Relaxed structures from a DFT study of interstitial H near the interface of Al2SiO5 on GaN(0001)

They can include metastable forms and reference structures, such as a clean host or a free molecule. Learned potentials proposed many of the starting structures, and made any amorphous part.

A periodic cell (Al30Ga75H5N75O76Si15, net moment 1 μB), relaxed in r2SCAN:
276
Lattice="11.4785 0 0 -0.4415 11.47 0 0.5053 -0.5656 23.5528" pbc="T T T"
N 3.591 0.919 0.015
N 0.491 1.652 0.021
N 8.08 5.589 0.022
N 10.289 7.845 0.043
N 7.24 8.619 0.027
N 1.002 10.135 0.022
N 9.411 10.848 0.017
N 2.691 3.964 0.062
Ga 8.442 0.648 0.372
Ga 7.515 3.794 0.432
Ga 5.383 1.492 0.482
Ga 3.64 7.533 0.531
Ga 10.757 3.026 0.554
Ga 4.496 4.522 0.568
Ga 1.421 5.303 0.61
Ga 9.885 6.007 0.587
Ga 6.694 6.843 0.613
Ga 0.59 8.331 0.643
Ga 5.843 9.829 0.558
Ga 2.822 10.551 0.584
Ga 2.259 2.191 0.678
Ga 8.944 9.073 0.71
Ga -0.321 11.376 0.701
N 8.459 0.626 2.381
N 7.557 3.782 2.426
N 5.401 1.447 2.464
Ga 8.891 2.461 2.55
N 10.713 2.985 2.53
N 4.508 4.498 2.539
N 9.829 6.034 2.549
N 3.618 7.558 2.524
N 5.846 9.878 2.523
N 2.76 10.617 2.545
N 2.29 2.191 2.604
N 1.423 5.292 2.566
N 6.727 6.812 2.569
N 0.566 8.332 2.576
N 8.953 9.098 2.627
N -0.344 11.38 2.62
Ga 6.712 0.184 3.16
Ga 3.646 0.922 3.192
Ga 0.53 1.694 3.249
Ga 5.826 3.226 3.154
Ga 2.749 3.998 3.192
Ga 11.142 4.77 3.212
Ga 8.053 5.535 3.173
Ga 4.949 6.288 3.167
Ga 1.887 7.059 3.227
Ga 10.28 7.813 3.225
Ga 7.16 8.595 3.203
Ga 4.08 9.336 3.176
Ga 1.009 10.112 3.233
Ga 9.36 10.892 3.219
H 9.044 2.442 4.419
N 6.739 0.184 5.126
N 5.85 3.232 5.116
N 8.057 5.519 5.133
N 4.956 6.289 5.128
N 4.078 9.35 5.14
N 3.647 0.929 5.152
N 0.547 1.697 5.197
N 2.75 3.988 5.152
N 11.154 4.753 5.16
N 1.877 7.063 5.174
N 10.277 7.82 5.173
N 7.167 8.594 5.156
N 0.993 10.122 5.182
N 9.372 10.89 5.168
N 8.953 2.465 5.431
Ga 11.582 -0.091 5.844
Ga 5.406 1.454 5.783
Ga 2.331 2.205 5.817
Ga 7.566 3.779 5.828
Ga 4.515 4.511 5.774
Ga 1.446 5.278 5.801
Ga 9.827 6.032 5.788
Ga 6.714 6.803 5.771
Ga 3.652 7.566 5.798
Ga 0.564 8.341 5.831
Ga 8.937 9.089 5.801
Ga 5.833 9.862 5.791
Ga 2.763 10.617 5.823
Ga 8.48 0.622 5.869
Ga 10.777 2.999 5.886
N 5.393 1.462 7.733
N 4.509 4.51 7.729
N 1.443 5.276 7.75
N 9.839 6.035 7.732
N 6.713 6.797 7.723
N 3.654 7.561 7.745
N 5.832 9.868 7.747
N 11.572 -0.097 7.81
N 8.504 0.67 7.798
N 2.315 2.201 7.788
N 10.726 2.982 7.808
N 7.601 3.742 7.765
N 0.576 8.355 7.786
N 8.94 9.091 7.756
N 2.755 10.614 7.789
Ga 8.06 5.544 8.337
Ga 6.714 0.19 8.372
Ga 3.65 0.92 8.419
Ga 0.544 1.685 8.434
Ga 8.945 2.472 8.402
Ga 5.82 3.247 8.387
Ga 2.759 4.004 8.403
Ga 11.167 4.773 8.397
Ga 4.952 6.28 8.409
Ga 1.901 7.058 8.4
Ga 10.284 7.822 8.377
Ga 7.161 8.58 8.369
Ga 4.076 9.325 8.433
Ga 0.999 10.134 8.484
Ga 9.363 10.853 8.462
N 6.713 0.223 10.292
N 5.817 3.263 10.331
N 11.175 4.76 10.342
N 8.082 5.553 10.261
N 1.907 7.052 10.335
N 10.316 7.813 10.318
N 7.15 8.566 10.309
N 3.644 0.912 10.391
N 0.512 1.685 10.392
N 8.954 2.488 10.36
N 2.748 4.003 10.375
N 4.946 6.258 10.37
N 4.076 9.296 10.387
N 9.318 10.847 10.441
N 0.988 10.166 10.503
Ga 2.298 2.203 10.904
Ga 7.602 3.796 10.867
Ga 9.838 6.045 10.882
Ga 6.72 6.78 10.909
Ga 5.849 9.877 10.907
Ga 8.444 0.709 10.981
Ga 5.405 1.463 10.955
Ga 10.706 3.005 10.998
Ga 1.445 5.3 10.98
Ga 0.593 8.319 10.957
Ga 8.912 9.007 11.03
Ga 11.497 -0.072 11.079
Ga 4.505 4.508 11.06
Ga 3.649 7.522 11.126
Ga 2.823 10.589 11.123
H 8.995 8.612 12.505
O 6.014 10.325 12.62
O 7.574 3.836 12.716
O 9.796 5.681 12.728
O 6.839 6.412 12.698
O 8.349 1.085 12.849
O 5.455 1.815 12.814
O 2.24 2.097 12.767
O 0.976 8.177 12.771
O 11.093 0.374 12.931
O 11.103 3.161 12.906
O 4.166 4.166 12.931
O 1.195 5.457 12.882
O 3.581 7.08 12.908
O 3.314 10.445 12.892
Al 7.112 2.263 13.415
Al 0.62 1.784 13.53
Al 11.148 4.836 13.504
Al 8.191 5.431 13.524
Al 3.87 2.245 13.617
Al 2.159 6.668 13.802
Al 9.509 0.189 13.901
O 8.145 10.099 14.026
Si 6.457 10.081 14.109
Si 0.558 8.827 14.194
Al 6.354 7.049 14.304
O 1.333 10.218 14.445
Si 2.874 10.803 14.383
Si 4.28 4.771 14.462
O 10.499 8.886 14.479
O 8.131 7.036 14.638
O 3.464 0.9 14.663
O 5.953 8.657 14.66
O 8.752 4.477 14.9
O 5.561 5.605 14.869
Al 8.84 8.635 14.855
O 7.112 2.409 15.084
O 2.949 5.517 15.112
O 1.164 7.552 15.099
O 6.475 -0.266 15.157
O 0.792 1.744 15.204
O 4.089 3.257 15.15
O 11.196 5.252 15.281
O 9.736 0.764 15.48
O 3.552 10.277 15.844
Si 9.765 4.763 16.045
Al 0.1 6.762 16.439
O 8.643 9.241 16.429
Al 5.608 -0.369 16.643
Al 1.06 0.835 16.583
Si 6.671 2.446 16.575
O 5.307 1.526 16.845
Al 3.63 2.4 16.754
O 10.109 3.383 16.888
O 0.753 10.586 16.879
Al 9.495 1.388 17.019
O 1.764 3.523 16.989
Al 2.777 5.05 16.972
O 9.697 6.121 16.969
O 6.608 3.899 17.221
O 2.686 0.985 17.312
O 1.459 6.186 17.429
O 11.153 8.154 17.407
Al 2.651 10.644 17.39
O 7.774 1.613 17.52
Al 0.239 3.252 17.735
O 3.889 6.608 17.681
O 6.711 6.788 17.715
O 6.527 10.13 17.745
O 4.005 3.886 17.755
Si 8.141 9.708 17.833
O 11.308 1.398 17.897
Si 0.385 9.429 17.974
O 9.352 -0.271 18.244
Al 8.427 6.743 18.224
O 2.022 9.064 18.193
O 4.205 10.813 18.208
Al 2.415 7.335 18.442
Si 5.32 6.898 18.504
Al 5.559 4.083 18.589
O 8.428 8.45 18.83
O 11.321 4.1 19.211
Al 5.43 10.056 19.196
O 11.232 10.195 19.212
Al 10.741 0.15 19.252
O 8.814 5.309 19.27
O 4.958 8.3 19.256
Al 7.541 1.718 19.368
O 9.165 2.536 19.433
O 5.39 5.588 19.537
O 6.204 2.811 19.626
Si 9.74 4.087 19.667
O 7.067 0.081 19.939
O 2.068 6.965 20.044
O 10.68 0.895 20.906
O 5.338 10.013 21.055
O 1.764 -0.382 21.267
O 7.666 1.964 21.333
O 1.412 2.563 21.268
O 10.09 3.808 21.296
O 2.323 4.728 21.277
O 9.384 7.314 21.283
O 6.358 7.494 21.329
O 2.932 9.026 21.349
O 8.033 9.867 21.317
O 4.589 2.604 21.37
O 0.255 6.022 21.428
O 0.233 8.649 21.435
Si 6.735 10.8 21.443
Al 9.433 2.132 21.53
Si 6.22 2.922 21.474
Al 0.455 4.239 21.49
O 6.693 4.463 21.482
Al 5.679 5.869 21.49
Si 2.435 6.354 21.48
O 4.063 6.669 21.485
Al 4.612 8.427 21.516
Al 0.85 0.979 21.72
Al 7.929 8.15 21.675
Al 3.039 3.204 21.767
Si 10.872 7.317 21.836
Si 1.527 9.585 21.798
H 4.044 0.355 22.547
H 8.566 5.076 22.555
H 9.967 10.172 22.555
N 7.156 -0.346 23.21
N 2.318 6.523 23.348
N 6.281 2.686 23.374
N 9.46 1.93 23.453
N 11.705 4.189 23.457
N 5.48 5.717 23.515
N 4.632 8.733 23.48

A periodic cell (Al30Ga75H5N75O76Si15, net moment 1 μB), relaxed in r2SCAN:
276
Lattice="11.4785 0 0 -0.4415 11.47 0 0.5053 -0.5656 23.5528" pbc="T T T"
N 3.587 0.924 0.028
N 7.241 8.607 0.039
N 1.002 10.132 0.027
N 0.47 1.664 0.05
N 2.697 3.963 0.083
N 8.077 5.554 0.074
N 10.285 7.849 0.058
N 9.384 10.872 0.062
Ga 8.455 0.724 0.478
Ga 5.384 1.495 0.494
Ga 7.574 3.733 0.547
Ga 3.641 7.534 0.534
Ga 10.689 3.009 0.63
Ga 4.509 4.516 0.579
Ga 1.419 5.296 0.626
Ga 9.878 6.008 0.606
Ga 6.698 6.827 0.622
Ga 5.849 9.832 0.558
Ga 2.821 10.554 0.587
Ga 2.243 2.192 0.688
Ga 0.589 8.331 0.651
Ga 8.939 9.085 0.719
Ga -0.325 11.376 0.698
N 8.449 0.682 2.45
N 5.392 1.447 2.476
N 7.601 3.739 2.516
N 3.62 7.56 2.531
N 5.848 9.876 2.525
N 2.289 2.19 2.614
N 10.697 3.004 2.569
N 4.512 4.497 2.551
N 1.432 5.296 2.578
N 9.827 6.045 2.566
N 6.726 6.81 2.58
N 0.567 8.327 2.585
N 8.951 9.106 2.638
N 2.765 10.615 2.551
N -0.322 11.358 2.609
Ga 6.709 0.185 3.161
Ga 3.642 0.923 3.194
Ga 0.519 1.696 3.244
Ga 8.918 2.462 3.165
Ga 5.835 3.228 3.161
Ga 2.751 3.995 3.193
Ga 11.147 4.777 3.21
Ga 8.049 5.526 3.179
Ga 4.949 6.287 3.169
Ga 1.889 7.06 3.231
Ga 10.277 7.82 3.229
Ga 7.16 8.595 3.203
Ga 4.084 9.337 3.175
Ga 1.015 10.107 3.231
Ga 9.357 10.91 3.219
H 10.199 1.194 4.048
N 6.723 0.181 5.128
N 5.831 3.232 5.122
N 8.048 5.529 5.14
N 4.947 6.29 5.13
N 4.074 9.35 5.141
N 3.636 0.929 5.154
N 0.554 1.697 5.211
N 8.911 2.477 5.151
N 2.745 3.99 5.153
N 11.146 4.758 5.158
N 1.871 7.061 5.178
N 10.272 7.823 5.178
N 7.157 8.591 5.157
N 0.992 10.118 5.182
N 9.363 10.868 5.192
Ga 11.58 -0.097 5.838
Ga 8.479 0.686 5.803
Ga 5.396 1.454 5.776
Ga 2.326 2.211 5.816
Ga 10.691 2.981 5.795
Ga 7.586 3.75 5.773
Ga 4.51 4.511 5.771
Ga 1.434 5.271 5.795
Ga 9.82 6.033 5.777
Ga 6.707 6.8 5.767
Ga 3.645 7.567 5.795
Ga 0.559 8.339 5.827
Ga 8.923 9.079 5.803
Ga 5.831 9.866 5.787
Ga 2.759 10.617 5.819
N 8.497 0.686 7.75
N 5.383 1.461 7.726
N 10.697 2.977 7.744
N 7.598 3.735 7.727
N 4.502 4.511 7.725
N 1.436 5.274 7.744
N 9.832 6.036 7.722
N 6.704 6.797 7.719
N 3.646 7.562 7.742
N 5.827 9.868 7.742
N 11.568 -0.099 7.802
N 2.309 2.203 7.787
N 0.569 8.356 7.782
N 8.93 9.087 7.756
N 2.749 10.613 7.785
Ga 6.715 0.195 8.347
Ga 8.051 5.536 8.312
Ga 3.643 0.919 8.413
Ga 0.525 1.695 8.397
Ga 8.934 2.474 8.376
Ga 5.819 3.248 8.364
Ga 2.753 4.005 8.395
Ga 11.153 4.76 8.363
Ga 4.944 6.28 8.401
Ga 1.891 7.056 8.392
Ga 10.276 7.82 8.369
Ga 7.152 8.578 8.364
Ga 4.071 9.326 8.427
Ga 9.349 10.863 8.428
Ga 0.993 10.135 8.476
N 8.073 5.549 10.239
N 6.709 0.226 10.269
N 8.947 2.49 10.337
N 5.812 3.264 10.312
N 11.167 4.754 10.314
N 1.897 7.053 10.326
N 10.308 7.812 10.307
N 7.142 8.568 10.304
N 3.638 0.912 10.384
N 0.502 1.691 10.362
N 2.741 4.004 10.365
N 4.937 6.258 10.361
N 4.07 9.297 10.38
N 9.308 10.854 10.41
N 0.979 10.168 10.493
Ga 5.402 1.465 10.939
Ga 2.287 2.203 10.887
Ga 7.596 3.794 10.853
Ga 9.83 6.039 10.859
Ga 6.715 6.778 10.893
Ga 0.583 8.319 10.95
Ga 5.843 9.883 10.899
Ga 8.437 0.712 10.964
Ga 10.697 3.005 10.98
Ga 4.5 4.507 11.049
Ga 1.433 5.299 10.964
Ga 8.907 9.015 11.011
Ga 11.486 -0.067 11.053
Ga 3.64 7.522 11.117
Ga 2.816 10.589 11.119
H 9.009 8.643 12.49
O 6.01 10.351 12.607
O 2.232 2.092 12.75
O 7.569 3.833 12.701
O 9.791 5.677 12.706
O 6.835 6.409 12.681
O 8.346 1.087 12.833
O 5.452 1.817 12.799
O 0.962 8.178 12.761
O 11.086 0.373 12.907
O 11.098 3.158 12.887
O 4.16 4.164 12.918
O 1.186 5.454 12.866
O 3.57 7.078 12.896
O 3.307 10.431 12.886
Al 7.109 2.263 13.409
Al 0.614 1.779 13.516
Al 11.139 4.833 13.491
Al 8.187 5.432 13.507
Al 3.864 2.241 13.605
Al 2.152 6.661 13.794
Al 9.503 0.185 13.886
O 8.136 10.096 14.013
Si 6.449 10.084 14.096
Si 0.551 8.825 14.187
Al 6.348 7.048 14.286
O 1.33 10.212 14.44
Si 2.871 10.796 14.379
Si 4.277 4.767 14.451
O 10.491 8.89 14.474
O 3.46 0.894 14.645
O 8.124 7.039 14.62
O 5.937 8.656 14.627
Al 8.833 8.637 14.85
O 8.749 4.48 14.88
O 5.559 5.602 14.851
O 7.107 2.408 15.08
O 4.086 3.253 15.138
O 2.948 5.516 15.102
O 1.155 7.545 15.087
O 6.471 -0.272 15.156
O 0.786 1.732 15.19
O 11.192 5.247 15.268
O 9.726 0.758 15.466
O 3.55 10.277 15.842
Si 9.76 4.758 16.031
Al 0.095 6.758 16.437
O 8.627 9.24 16.421
Al 5.61 -0.367 16.647
Al 1.061 0.828 16.573
Si 6.67 2.446 16.574
O 5.303 1.528 16.84
Al 3.624 2.408 16.753
O 10.103 3.37 16.856
O 0.757 10.582 16.875
Al 9.49 1.376 17.009
O 1.772 3.518 16.969
Al 2.779 5.053 16.968
O 9.694 6.117 16.957
O 6.607 3.9 17.219
O 2.686 0.983 17.301
O 1.461 6.187 17.422
O 11.152 8.154 17.403
Al 2.654 10.642 17.391
O 7.771 1.612 17.522
Al 11.714 3.248 17.703
O 3.89 6.618 17.687
O 6.709 6.791 17.723
O 4.007 3.894 17.75
Si 8.142 9.709 17.832
O 6.529 10.137 17.752
O 11.308 1.396 17.881
Si 0.386 9.428 17.972
O 9.361 -0.272 18.233
Al 8.428 6.742 18.225
O 2.022 9.062 18.194
O 4.208 10.814 18.212
Al 2.412 7.332 18.447
Si 5.32 6.905 18.516
Al 5.562 4.087 18.594
O 8.437 8.452 18.825
O 11.313 4.11 19.159
Al 5.44 10.069 19.212
O 11.237 10.199 19.209
Al 10.746 0.155 19.251
O 8.819 5.314 19.269
O 4.966 8.309 19.271
Al 7.537 1.727 19.38
O 9.161 2.545 19.438
O 5.385 5.592 19.545
O 6.197 2.817 19.633
Si 9.754 4.093 19.657
O 7.088 0.079 19.956
O 2.069 6.959 20.049
O 10.681 0.904 20.901
O 5.349 10.024 21.076
O 1.748 -0.373 21.291
O 7.664 1.971 21.336
O 1.417 2.567 21.296
O 10.117 3.815 21.285
O 2.331 4.724 21.302
O 9.389 7.302 21.293
O 6.357 7.495 21.34
O 2.932 9.042 21.347
O 8.041 9.857 21.335
O 4.61 2.607 21.413
O 0.234 8.647 21.442
Al 9.434 2.143 21.533
Si 6.241 2.931 21.511
O 6.699 4.475 21.494
Al 5.673 5.873 21.501
O 0.281 6.024 21.462
Si 2.425 6.352 21.492
O 4.056 6.678 21.498
Al 4.611 8.435 21.521
Si 6.753 10.802 21.471
Al 0.461 4.234 21.558
Al 0.834 0.99 21.749
Al 7.933 8.139 21.689
Al 3.05 3.202 21.789
Si 1.524 9.589 21.804
Si 10.875 7.316 21.852
H 4.042 0.36 22.56
H 8.543 5 22.607
H 9.892 10.223 22.597
N 7.174 -0.342 23.243
N 9.467 1.935 23.424
N 6.317 2.692 23.416
N 2.318 6.521 23.365
N 11.696 4.174 23.501
N 5.478 5.716 23.526
N 4.632 8.737 23.488

A periodic cell (Al30Ga75H5N75O76Si15, charge +1), relaxed in r2SCAN:
276
Lattice="11.4785 0 0 -0.4415 11.47 0 0.5053 -0.5656 23.5528" pbc="T T T"
N 3.583 0.924 0.021
N 7.236 8.613 0.03
N 0.992 10.139 0.033
N 0.467 1.666 0.051
N 2.692 3.966 0.073
N 8.074 5.567 0.058
N 10.283 7.851 0.054
N 9.383 10.873 0.066
Ga 8.45 0.718 0.459
Ga 5.379 1.494 0.48
Ga 7.554 3.751 0.494
Ga 3.635 7.536 0.519
Ga 5.844 9.833 0.546
Ga 10.692 3.014 0.613
Ga 4.501 4.52 0.564
Ga 1.416 5.301 0.611
Ga 9.879 6.01 0.588
Ga 6.691 6.836 0.605
Ga 0.586 8.335 0.643
Ga 2.816 10.553 0.575
Ga 2.243 2.196 0.673
Ga 8.934 9.081 0.706
Ga -0.331 11.382 0.707
N 8.461 0.688 2.459
N 5.392 1.444 2.47
N 7.569 3.769 2.48
N 4.504 4.5 2.543
N 3.616 7.56 2.523
N 5.844 9.88 2.52
N 2.754 10.618 2.545
N 2.289 2.195 2.604
N 10.681 2.986 2.577
N 1.425 5.296 2.571
N 9.827 6.042 2.555
N 6.721 6.815 2.571
N 0.562 8.336 2.581
N 8.944 9.102 2.629
N -0.352 11.384 2.632
Ga 8.871 2.498 3.005
Ga 5.817 3.227 3.135
Ga 6.705 0.182 3.151
Ga 3.639 0.921 3.182
Ga 0.531 1.706 3.23
Ga 2.747 4 3.181
Ga 11.144 4.775 3.195
Ga 8.048 5.542 3.153
Ga 4.944 6.29 3.155
Ga 1.886 7.065 3.219
Ga 10.277 7.82 3.216
Ga 7.153 8.595 3.191
Ga 4.075 9.337 3.162
Ga 1.002 10.117 3.227
Ga 9.345 10.893 3.206
H 9.744 1.72 4.748
N 6.696 0.16 5.123
N 3.629 0.926 5.145
N 9.014 2.366 5.08
N 5.861 3.208 5.105
N 2.753 3.983 5.146
N 11.166 4.787 5.15
N 8.072 5.502 5.121
N 4.957 6.28 5.121
N 7.163 8.584 5.149
N 4.066 9.342 5.132
N 0.527 1.706 5.193
N 1.877 7.069 5.169
N 10.274 7.831 5.167
N 0.984 10.127 5.179
N 9.355 10.899 5.167
Ga 11.576 -0.093 5.841
Ga 5.382 1.44 5.778
Ga 2.324 2.204 5.808
Ga 7.562 3.777 5.773
Ga 4.518 4.505 5.764
Ga 1.463 5.289 5.794
Ga 9.833 6.049 5.777
Ga 6.714 6.794 5.76
Ga 3.651 7.561 5.79
Ga 0.563 8.344 5.824
Ga 8.931 9.088 5.791
Ga 5.814 9.837 5.786
Ga 2.755 10.612 5.816
Ga 8.408 0.578 5.862
Ga 10.806 3.064 5.868
N 5.386 1.451 7.721
N 7.624 3.711 7.693
N 4.516 4.499 7.714
N 1.447 5.27 7.739
N 9.842 6.033 7.715
N 6.716 6.782 7.708
N 3.654 7.553 7.735
N 8.936 9.088 7.743
N 5.83 9.857 7.738
N 11.568 -0.099 7.799
N 8.493 0.672 7.769
N 2.31 2.197 7.776
N 10.711 2.982 7.77
N 0.574 8.352 7.777
N 2.752 10.607 7.78
Ga 8.066 5.529 8.31
Ga 6.702 0.179 8.366
Ga 3.642 0.912 8.415
Ga 0.539 1.684 8.416
Ga 8.948 2.46 8.389
Ga 5.826 3.233 8.364
Ga 2.763 3.999 8.396
Ga 11.169 4.775 8.388
Ga 4.952 6.271 8.4
Ga 1.899 7.055 8.395
Ga 10.282 7.821 8.368
Ga 7.16 8.569 8.362
Ga 4.072 9.316 8.429
Ga 9.359 10.85 8.446
Ga 0.997 10.13 8.479
N 8.08 5.535 10.229
N 6.711 0.216 10.276
N 8.953 2.48 10.336
N 5.823 3.256 10.303
N 11.175 4.752 10.323
N 1.901 7.047 10.324
N 10.309 7.806 10.301
N 7.148 8.558 10.298
N 3.641 0.906 10.381
N 0.507 1.685 10.367
N 2.748 3.999 10.362
N 4.944 6.25 10.355
N 4.073 9.289 10.378
N 9.314 10.847 10.415
N 0.983 10.163 10.489
Ga 5.405 1.457 10.945
Ga 2.294 2.2 10.895
Ga 7.603 3.786 10.861
Ga 9.834 6.036 10.867
Ga 6.722 6.768 10.892
Ga 5.846 9.868 10.905
Ga 8.44 0.702 10.975
Ga 10.704 3 10.992
Ga 1.443 5.295 10.977
Ga 0.586 8.314 10.951
Ga 8.91 9.006 11.016
Ga 11.492 -0.074 11.065
Ga 4.508 4.501 11.052
Ga 3.644 7.515 11.117
Ga 2.82 10.581 11.123
H 9.017 8.64 12.493
O 6.027 10.345 12.606
O 7.575 3.825 12.703
O 9.793 5.671 12.706
O 6.843 6.401 12.676
O 8.354 1.08 12.835
O 5.459 1.813 12.797
O 2.237 2.088 12.751
O 0.961 8.175 12.756
O 11.092 0.368 12.909
O 11.102 3.153 12.888
O 4.166 4.156 12.916
O 1.188 5.448 12.871
O 3.573 7.064 12.892
O 3.316 10.417 12.883
Al 7.115 2.255 13.413
Al 0.62 1.776 13.523
Al 11.139 4.829 13.502
Al 8.192 5.425 13.516
Al 3.869 2.233 13.608
Al 2.161 6.649 13.802
Al 9.51 0.176 13.894
O 8.145 10.087 14.021
Si 6.456 10.076 14.1
Si 0.554 8.818 14.185
Al 6.351 7.041 14.284
O 1.333 10.206 14.434
Si 2.876 10.785 14.377
Si 4.284 4.757 14.452
O 10.495 8.876 14.476
O 3.465 0.883 14.638
O 8.126 7.028 14.62
O 5.939 8.649 14.624
O 5.57 5.59 14.845
O 8.771 4.468 14.878
Al 8.838 8.625 14.86
O 7.117 2.406 15.081
O 4.091 3.244 15.138
O 2.957 5.509 15.105
O 1.164 7.542 15.084
O 6.477 -0.275 15.153
O 0.793 1.74 15.195
O 11.199 5.249 15.274
O 9.736 0.759 15.468
O 3.555 10.271 15.84
Si 9.767 4.758 16.04
Al 0.099 6.761 16.436
O 8.628 9.222 16.431
Al 5.614 -0.371 16.644
Al 1.068 0.84 16.58
Si 6.68 2.446 16.575
O 5.314 1.527 16.841
Al 3.638 2.406 16.758
O 10.11 3.38 16.881
O 0.758 10.591 16.873
Al 9.5 1.373 17.013
O 1.77 3.521 16.99
Al 2.779 5.052 16.973
O 9.693 6.121 16.958
O 6.619 3.901 17.218
O 2.696 0.986 17.301
O 1.461 6.188 17.423
O 11.156 8.158 17.398
Al 2.656 10.643 17.387
O 7.783 1.614 17.524
Al 0.239 3.253 17.731
O 4.016 3.897 17.745
O 3.89 6.621 17.69
O 6.706 6.797 17.725
Si 8.142 9.706 17.837
O 6.53 10.134 17.752
O 11.31 1.399 17.893
Si 0.389 9.433 17.968
O 9.365 -0.275 18.234
Al 8.427 6.748 18.224
O 2.024 9.066 18.189
O 4.21 10.815 18.209
Al 2.41 7.337 18.442
Si 5.318 6.91 18.518
Al 5.569 4.093 18.587
O 8.432 8.453 18.84
O 11.318 4.106 19.201
Al 5.439 10.072 19.209
O 11.244 10.197 19.212
Al 10.749 0.149 19.253
O 8.815 5.317 19.27
O 4.96 8.311 19.284
Al 7.536 1.724 19.373
O 9.158 2.547 19.458
O 5.386 5.594 19.546
O 6.2 2.82 19.632
Si 9.745 4.098 19.67
O 7.087 0.078 19.949
O 2.065 6.971 20.046
O 10.677 0.9 20.905
O 5.348 10.029 21.077
O 1.749 -0.367 21.295
O 7.653 1.96 21.343
O 1.41 2.567 21.293
O 10.098 3.823 21.301
O 2.325 4.727 21.291
O 9.387 7.3 21.293
O 6.355 7.495 21.338
O 8.043 9.866 21.34
O 4.6 2.602 21.401
O 0.228 8.655 21.446
O 2.928 9.044 21.358
Al 9.427 2.142 21.52
Si 6.23 2.928 21.49
Al 0.454 4.234 21.526
O 6.693 4.47 21.496
Al 5.67 5.872 21.487
O 0.281 6.028 21.46
Si 2.419 6.355 21.483
O 4.052 6.677 21.498
Al 4.609 8.435 21.503
Si 6.752 10.808 21.465
Al 0.829 0.991 21.745
Al 7.931 8.145 21.672
Al 3.043 3.204 21.774
Si 10.873 7.319 21.846
Si 1.519 9.595 21.805
H 4.037 0.36 22.553
H 8.548 5.026 22.59
H 9.901 10.225 22.6
N 7.172 -0.341 23.245
N 9.459 1.937 23.426
N 6.301 2.691 23.406
N 2.313 6.524 23.362
N 11.693 4.175 23.492
N 5.474 5.717 23.522
N 4.628 8.739 23.483
